Relaxed structures: ZnIn3AsTe4

In ZnIn3AsTe4, every As atom was replaced by P, Sb or Bi. Each began in the structure of ZnIn3AsTe4, and the atoms and the lattice relaxed within its symmetry.

ZnIn3AsTe4 (P1), relaxed in HSE06 (our DFT code):
9
Lattice="6.2032 -0.0031 0.0025 3.0935 6.9124 -0.0069 3.1008 -0.0061 6.9368" pbc="T T T"
Te 7.717 4.905 0.852
In 3.15 2.672 1.29
Te 1.636 0.444 2.07
Te 4.798 3.583 3.43
In 6.288 1.319 4.256
Te 7.587 6.135 4.768
In 9.256 4.035 5.622
As 7.86 1.907 6.286
Zn 6.203 6.904 6.925

ZnIn3AsTe4 (P1), relaxed in r2SCAN+D3(BJ) (our DFT code):
9
Lattice="6.1466 0 0.002 3.0687 6.86 -0.0082 3.0719 -0.0055 6.8834" pbc="T T T"
Zn 3.08 6.851 -0.005
Te 7.632 4.894 0.868
In 3.123 2.659 1.278
Te 1.636 0.414 2.048
Te 4.783 3.585 3.393
In 6.229 1.301 4.224
Te 7.48 6.086 4.715
In 9.173 4.011 5.572
As 7.802 1.881 6.24

ZnIn3AsTe4 (P1), relaxed in LDA (CP2K):
9
Lattice="6.0643 -0.0016 0.0034 3.026 6.7801 -0.0077 3.0324 -0.0066 6.8056" pbc="T T T"
Zn 3.047 6.75 0.008
Te 7.492 4.854 0.897
In 3.079 2.641 1.269
Te 1.645 0.373 2.035
Te 4.758 3.589 3.339
In 6.134 1.283 4.171
Te 7.338 6.001 4.631
In 9.055 3.967 5.497
As 7.708 1.843 6.173

ZnIn3PTe4 (P1), relaxed in PBEsol (our DFT code):
9
Lattice="6.066 0.0017 0.0034 3.0304 6.7582 -0.0096 3.0331 -0.0068 6.7941" pbc="T T T"
Te 7.506 4.826 0.894
In 3.122 2.612 1.238
Te 1.642 0.363 2.006
Te 4.766 3.567 3.353
In 6.186 1.274 4.198
Te 7.348 5.993 4.631
In 9.031 3.916 5.506
P 7.697 1.858 6.157
Zn 9.056 0.041 6.79

ZnIn3PTe4 (P1), relaxed in r2SCAN (our DFT code):
9
Lattice="6.1597 0.004 0.0024 3.0797 6.8455 -0.0085 3.0789 -0.004 6.8809" pbc="T T T"
Te 7.676 4.866 0.846
In 3.176 2.63 1.247
Te 1.62 0.425 2.021
Te 4.784 3.551 3.416
In 6.294 1.302 4.26
Te 7.523 6.091 4.74
In 9.165 3.961 5.594
P 7.806 1.897 6.233
Zn 9.185 0.068 6.86

ZnIn3PTe4 (P1), relaxed in r2SCAN+D3(BJ) (our DFT code):
9
Lattice="6.1102 0.0045 0.0024 3.0556 6.7992 -0.0075 3.0542 -0.0028 6.8288" pbc="T T T"
Te 7.596 4.841 0.861
In 3.149 2.618 1.241
Te 1.625 0.403 2.01
Te 4.765 3.547 3.384
In 6.241 1.29 4.225
Te 7.442 6.046 4.686
In 9.093 3.94 5.546
P 7.747 1.883 6.187
Zn 9.114 0.062 6.814

ZnIn3PTe4 (P1), relaxed in LDA (CP2K):
9
Lattice="6.0258 0.002 0.0038 3.0106 6.7206 -0.0067 3.0136 -0.004 6.7492" pbc="T T T"
Te 7.451 4.801 0.892
In 3.103 2.601 1.23
Te 1.633 0.364 1.995
Te 4.739 3.551 3.329
In 6.144 1.27 4.173
Te 7.296 5.962 4.601
In 8.972 3.895 5.468
P 7.65 1.846 6.119
Zn 8.997 0.039 6.749

ZnIn3SbTe4 (P1), relaxed in PBEsol (our DFT code):
9
Lattice="6.1974 -0.0093 0.0017 3.0837 6.9384 -0.0108 3.097 -0.0126 6.9644" pbc="T T T"
Zn 3.217 6.803 0.026
Te 7.673 4.991 0.905
In 3.047 2.722 1.371
Te 1.662 0.391 2.121
Te 4.829 3.668 3.383
In 6.166 1.303 4.186
Te 7.509 6.104 4.739
In 9.328 4.136 5.603
Sb 7.881 1.86 6.32

ZnIn3SbTe4 (P1), relaxed in r2SCAN (our DFT code):
9
Lattice="6.2994 -0.0083 0.0023 3.1357 7.036 -0.01 3.1486 -0.0116 7.0598" pbc="T T T"
Zn 3.254 6.928 0.01
Te 7.856 5.031 0.863
In 3.106 2.743 1.379
Te 1.637 0.455 2.13
Te 4.851 3.654 3.455
In 6.283 1.33 4.255
Te 7.699 6.211 4.857
In 9.477 4.183 5.701
Sb 8.001 1.902 6.403

ZnIn3SbTe4 (P1), relaxed in r2SCAN+D3(BJ) (our DFT code):
9
Lattice="6.2387 -0.0077 0.0021 3.1061 6.9839 -0.0097 3.118 -0.0109 7.0014" pbc="T T T"
Zn 3.227 6.867 0.018
Te 7.756 5.006 0.881
In 3.071 2.73 1.373
Te 1.646 0.428 2.12
Te 4.83 3.651 3.417
In 6.218 1.315 4.215
Te 7.599 6.157 4.794
In 9.388 4.159 5.645
Sb 7.927 1.887 6.351

ZnIn3SbTe4 (P1), relaxed in LDA (CP2K):
9
Lattice="6.1511 -0.0091 0.0025 3.0609 6.8934 -0.0088 3.0747 -0.0109 6.9128" pbc="T T T"
Zn 3.185 6.761 0.028
Te 7.609 4.958 0.907
In 3.029 2.706 1.362
Te 1.654 0.385 2.104
Te 4.802 3.651 3.358
In 6.123 1.294 4.158
Te 7.448 6.064 4.703
In 9.258 4.108 5.562
Sb 7.823 1.851 6.274

ZnIn3BiTe4 (P1), relaxed in PBEsol (our DFT code):
9
Lattice="6.2394 -0.0164 -0.0018 3.0969 6.9871 -0.0116 3.1141 -0.0152 7.0047" pbc="T T T"
Zn 3.323 6.744 0.051
Te 7.715 5.04 0.897
In 3.031 2.762 1.38
Te 1.657 0.424 2.16
Te 4.833 3.711 3.384
In 6.157 1.337 4.196
Te 7.548 6.142 4.75
In 9.389 4.182 5.616
Bi 7.955 1.822 6.37

ZnIn3BiTe4 (P1), relaxed in r2SCAN (our DFT code):
9
Lattice="6.3426 -0.0171 -0.0007 3.1475 7.0904 -0.0104 3.1668 -0.0148 7.1024" pbc="T T T"
Zn 3.356 6.876 0.037
Te 7.899 5.079 0.857
In 3.091 2.784 1.387
Te 1.629 0.489 2.166
Te 4.853 3.696 3.458
In 6.277 1.365 4.268
Te 7.741 6.254 4.873
In 9.539 4.23 5.715
Bi 8.077 1.866 6.455

ZnIn3BiTe4 (P1), relaxed in r2SCAN+D3(BJ) (our DFT code):
9
Lattice="6.2774 -0.0157 -0.0007 3.1166 7.0349 -0.0102 3.1342 -0.014 7.0416" pbc="T T T"
Zn 3.326 6.814 0.044
Te 7.791 5.053 0.876
In 3.055 2.771 1.381
Te 1.641 0.459 2.158
Te 4.832 3.693 3.418
In 6.208 1.349 4.226
Te 7.634 6.197 4.807
In 9.444 4.206 5.657
Bi 7.999 1.851 6.401

ZnIn3BiTe4 (P1), relaxed in LDA (CP2K):
9
Lattice="6.185 -0.0146 0.0005 3.0717 6.9365 -0.0106 3.0895 -0.0145 6.9495" pbc="T T T"
Zn 3.27 6.719 0.047
Te 7.643 5.002 0.903
In 3.012 2.741 1.376
Te 1.653 0.407 2.138
Te 4.808 3.685 3.359
In 6.113 1.316 4.163
Te 7.481 6.094 4.714
In 9.315 4.151 5.574
Bi 7.881 1.826 6.316

ZnIn3SbTe4 (P1), held on the lattice of ZnIn3AsTe4, relaxed in HSE06 (our DFT code):
9
Lattice="6.2034 -0.003 0.0025 3.0938 6.9124 -0.0072 3.1009 -0.0062 6.937" pbc="T T T"
Zn 3.221 6.786 0.025
Te 7.688 4.959 0.897
In 3.052 2.709 1.371
Te 1.664 0.405 2.119
Te 4.82 3.638 3.38
In 6.182 1.307 4.17
Te 7.551 6.092 4.719
In 9.343 4.13 5.588
Sb 7.877 1.883 6.293

ZnIn3SbTe4 (P1), held on the lattice of ZnIn3AsTe4, relaxed in PBEsol (our DFT code):
9
Lattice="6.1048 -0.0021 0.0026 3.0456 6.8198 -0.0101 3.0517 -0.0088 6.8509" pbc="T T T"
Zn 3.188 6.666 0.038
Te 7.52 4.936 0.937
In 2.994 2.687 1.359
Te 1.679 0.339 2.102
Te 4.803 3.655 3.307
In 6.067 1.279 4.111
Te 7.358 5.991 4.619
In 9.202 4.087 5.5
Sb 7.773 1.832 6.221

ZnIn3SbTe4 (P1), held on the lattice of ZnIn3AsTe4, relaxed in r2SCAN (our DFT code):
9
Lattice="6.1995 -0.0006 0.0022 3.0945 6.9081 -0.0085 3.0986 -0.0062 6.9374" pbc="T T T"
Zn 3.221 6.782 0.024
Te 7.691 4.971 0.898
In 3.051 2.706 1.367
Te 1.657 0.398 2.108
Te 4.824 3.642 3.375
In 6.177 1.304 4.173
Te 7.534 6.091 4.727
In 9.339 4.13 5.589
Sb 7.882 1.874 6.295

ZnIn3SbTe4 (P1), held on the lattice of ZnIn3AsTe4, relaxed in r2SCAN+D3(BJ) (our DFT code):
9
Lattice="6.1468 0 0.0021 3.0688 6.8595 -0.0085 3.0721 -0.0059 6.8835" pbc="T T T"
Zn 3.199 6.725 0.03
Te 7.606 4.947 0.91
In 3.021 2.693 1.359
Te 1.662 0.377 2.099
Te 4.802 3.636 3.34
In 6.12 1.291 4.137
Te 7.449 6.042 4.672
In 9.263 4.107 5.538
Sb 7.819 1.859 6.247

ZnIn3SbTe4 (P1), held on the lattice of ZnIn3AsTe4, relaxed in LDA (CP2K):
9
Lattice="6.0639 -0.0016 0.0034 3.0257 6.7804 -0.0077 3.0321 -0.0065 6.8058" pbc="T T T"
Zn 3.159 6.631 0.039
Te 7.468 4.905 0.933
In 2.98 2.672 1.349
Te 1.667 0.34 2.086
Te 4.773 3.635 3.288
In 6.031 1.274 4.089
Te 7.311 5.959 4.592
In 9.14 4.061 5.466
Sb 7.722 1.826 6.181
